Relaxed structures: C2/c LaNbO4(010) on I41/a BaMoO4(112)

2 cells of LaNbO4(010) on 1 of BaMoO4(112), with [100] along [11-1]; the film is strained by +4.7% and −2.3% in the plane and −0.2% along its normal. The learned potential PET-MAD placed the film on the substrate, for up to three pairs of terminations. DFT then relaxed up to 6 Å on each side of the interface, with the rest of the substrate held and the rest of the film rigid, and the same atoms of each slab alone.

The interface (12 Ba, 16 La, 12 Mo, 16 Nb and 112 O atoms), relaxed in r2SCAN+rVV10:
168
Lattice="7.4475 0 0 0 7.9029 0 0 0 56" pbc="T T F"
O 0.927 6.342 6.732
O 4.93 6.531 7.486
O 2.854 0.6 7.733
O 5.518 1.476 8.073
Mo 4.418 0.076 8.329
Mo 0.703 5.841 8.344
Ba 4.528 4.042 8.406
O 7.12 4.361 8.363
Ba 0.673 1.795 8.477
O 2.287 5.344 9.018
O 0.069 7.24 9.277
O 2.899 2.488 10.009
O 4.336 7.571 10.068
O 7.102 2.512 10.841
O 4.956 4.411 11.034
O 0.151 5.314 11.567
Mo 2.801 1.998 11.708
Mo 6.517 3.929 11.73
Ba 2.791 5.955 11.679
Ba 6.5 7.86 11.725
O 1.723 0.594 11.814
O 4.373 1.547 12.394
O 2.171 3.383 12.618
O 6.414 3.522 13.447
O 4.976 6.356 13.357
O 1.772 6.495 14.187
O 7.017 0.429 14.41
O 2.227 1.408 14.914
Mo 1.158 0 15.077
Ba 4.882 1.976 15.077
Ba 1.158 3.951 15.077
Mo 4.882 5.927 15.077
O 3.813 4.52 15.24
O 6.47 5.498 15.743
O 4.268 7.335 15.967
O 7.073 2.405 16.706
O 1.063 7.474 16.797
O 3.868 2.544 17.536
O 1.666 4.38 17.76
O 4.323 5.359 18.263
Ba 3.254 0 18.426
Mo 6.978 1.976 18.426
Mo 3.254 3.951 18.426
Ba 6.978 5.927 18.426
O 5.909 0.568 18.589
O 1.119 1.547 19.093
O 6.364 3.383 19.316
O 3.16 3.522 20.146
O 1.722 6.356 20.056
O 5.965 6.495 20.885
O 3.794 0.473 21.07
O 6.489 1.397 21.608
Mo 5.372 0.024 21.742
Mo 1.627 5.842 21.743
Ba 5.394 3.936 21.784
Ba 1.673 1.912 21.886
O 0.595 4.414 21.873
O 3.209 5.419 22.42
O 0.989 7.166 22.728
O 5.219 7.522 23.447
O 3.966 2.373 23.461
O 0.415 2.738 24.404
O 6.038 4.927 24.364
O 2.409 0.607 24.955
Ba 3.641 5.979 25.01
Mo 3.616 1.909 25.141
Ba 7.31 7.891 25.177
Mo 7.27 4.111 25.337
O 1.089 5.348 25.752
O 5.105 1.234 25.888
O 3.169 3.44 25.855
O 6.522 3.546 26.806
O 0.217 1.194 27.536
O 6.522 6.235 27.468
O 3.024 1.461 27.575
O 3.698 5.885 27.597
La 5.33 1.839 28.333
La 1.417 5.654 28.393
Nb 1.579 1.603 28.672
Nb 5.205 5.847 28.669
O 1.285 3.447 29.253
O 5.327 4.046 29.421
O 5.075 7.529 29.547
O 1.622 7.811 29.602
O 3.521 2.05 30.19
O 3.111 5.422 30.249
O 7.201 5.961 30.202
O 6.939 1.497 30.251
Nb 3.407 3.742 31.073
Nb 7.117 7.689 31.088
La 7.106 3.735 31.27
La 3.382 7.695 31.325
O 1.93 3.389 32.147
O 1.084 0.098 32.245
O 4.847 4.063 32.196
O 5.683 7.363 32.22
O 3.81 1.429 33.185
O 6.7 2.103 33.183
O 0.086 5.38 33.185
O 2.976 6.055 33.183
La 1.529 1.766 34.09
La 5.253 5.718 34.09
Nb 5.255 1.767 34.295
Nb 1.531 5.718 34.295
O 5.463 0.083 35.162
O 5.039 3.45 35.162
O 1.74 4.034 35.162
O 1.315 7.402 35.162
O 3.174 1.474 35.934
O 7.329 2.058 35.935
O 6.898 5.426 35.934
O 3.605 6.01 35.935
Nb 7.113 3.743 36.802
Nb 3.389 7.694 36.802
La 3.39 3.741 37.006
La 7.113 7.693 37.006
O 4.837 0.131 37.91
O 5.668 3.402 37.912
O 1.113 4.082 37.91
O 1.944 7.354 37.912
O 0.086 1.429 38.904
O 2.976 2.103 38.902
O 3.81 5.38 38.904
O 6.7 6.055 38.902
La 5.253 1.766 39.81
La 1.529 5.718 39.81
Nb 1.531 1.767 40.014
Nb 5.255 5.718 40.014
O 1.74 0.083 40.882
O 1.315 3.45 40.882
O 5.463 4.034 40.882
O 5.039 7.402 40.882
O 6.898 1.474 41.654
O 3.605 2.058 41.654
O 3.174 5.426 41.654
O 7.329 6.01 41.654
Nb 3.389 3.743 42.522
Nb 7.113 7.694 42.522
La 7.113 3.741 42.725
La 3.39 7.693 42.725
O 1.113 0.131 43.63
O 1.944 3.402 43.632
O 4.837 4.082 43.63
O 5.668 7.354 43.632
O 3.807 1.419 44.625
O 6.699 2.113 44.622
O 0.084 5.371 44.625
O 2.975 6.064 44.622
La 1.53 1.763 45.524
La 5.253 5.715 45.524
Nb 5.254 1.765 45.733
Nb 1.53 5.716 45.733
O 5.465 0.051 46.555
O 5.03 3.476 46.553
O 1.742 4.003 46.555
O 1.306 7.428 46.553
O 3.255 1.544 47.381
O 7.239 1.985 47.376
O 6.979 5.495 47.381
O 3.515 5.937 47.376
Nb 7.106 3.74 48.197
Nb 3.382 7.691 48.197
La 3.382 3.742 48.378
La 7.106 7.693 48.378
O 5.635 3.669 49.267
O 1.13 3.801 49.269
O 1.911 7.62 49.267
O 4.854 7.752 49.269

The strained slab of C2/c LaNbO4(010) alone (16 La, 16 Nb and 64 O atoms), relaxed in r2SCAN+rVV10:
96
Lattice="7.4475 0 0 0 7.9029 0 0 0 35.84" pbc="T T F"
O 3.795 5.662 7.049
O 0.074 1.711 7.05
O 2.995 1.81 7.051
O 6.716 5.761 7.052
La 5.258 1.764 7.936
La 1.532 5.716 7.936
Nb 1.535 1.763 8.13
Nb 5.254 5.714 8.13
O 1.418 3.533 8.94
O 5.371 3.946 8.946
O 5.141 7.484 8.941
O 1.648 7.898 8.946
O 6.93 1.506 9.765
O 3.587 2.022 9.764
O 3.208 5.458 9.763
O 7.312 5.974 9.765
Nb 3.402 3.741 10.591
Nb 7.126 7.692 10.593
La 7.124 3.741 10.802
La 3.4 7.692 10.803
O 1.121 0.118 11.708
O 1.957 3.412 11.705
O 4.845 4.069 11.707
O 5.681 7.363 11.706
O 3.819 1.429 12.698
O 6.709 2.103 12.696
O 0.095 5.38 12.698
O 2.985 6.055 12.696
La 1.539 1.766 13.603
La 5.263 5.718 13.603
Nb 5.264 1.766 13.808
Nb 1.54 5.718 13.808
O 5.473 0.083 14.675
O 5.049 3.45 14.675
O 1.749 4.034 14.675
O 1.325 7.401 14.675
O 3.183 1.474 15.447
O 7.338 2.058 15.448
O 6.907 5.425 15.447
O 3.615 6.01 15.448
Nb 7.122 3.742 16.315
Nb 3.399 7.694 16.315
La 3.399 3.741 16.519
La 7.123 7.693 16.519
O 4.846 0.13 17.424
O 5.677 3.402 17.425
O 1.122 4.082 17.424
O 1.953 7.353 17.425
O 0.095 1.429 18.418
O 2.985 2.103 18.415
O 3.819 5.38 18.418
O 6.709 6.055 18.415
La 5.263 1.766 19.323
La 1.539 5.718 19.323
Nb 1.54 1.766 19.527
Nb 5.264 5.718 19.527
O 1.749 0.083 20.395
O 1.325 3.45 20.395
O 5.473 4.034 20.395
O 5.049 7.401 20.395
O 6.907 1.474 21.167
O 3.615 2.058 21.168
O 3.183 5.425 21.167
O 7.338 6.01 21.168
Nb 3.399 3.742 22.035
Nb 7.122 7.694 22.035
La 7.123 3.741 22.238
La 3.399 7.693 22.238
O 1.122 0.13 23.143
O 1.953 3.402 23.145
O 4.846 4.082 23.143
O 5.677 7.353 23.145
O 3.817 1.419 24.138
O 6.708 2.113 24.135
O 0.093 5.37 24.138
O 2.984 6.064 24.135
La 1.539 1.763 25.037
La 5.263 5.714 25.037
Nb 5.263 1.765 25.246
Nb 1.54 5.716 25.246
O 5.475 0.051 26.068
O 5.039 3.476 26.066
O 1.751 4.002 26.068
O 1.315 7.428 26.066
O 3.265 1.544 26.894
O 7.249 1.985 26.889
O 6.988 5.495 26.894
O 3.525 5.936 26.889
Nb 7.115 3.739 27.711
Nb 3.391 7.691 27.711
La 3.391 3.742 27.891
La 7.115 7.693 27.891
O 5.644 3.669 28.78
O 1.139 3.801 28.782
O 1.921 7.62 28.78
O 4.863 7.752 28.782
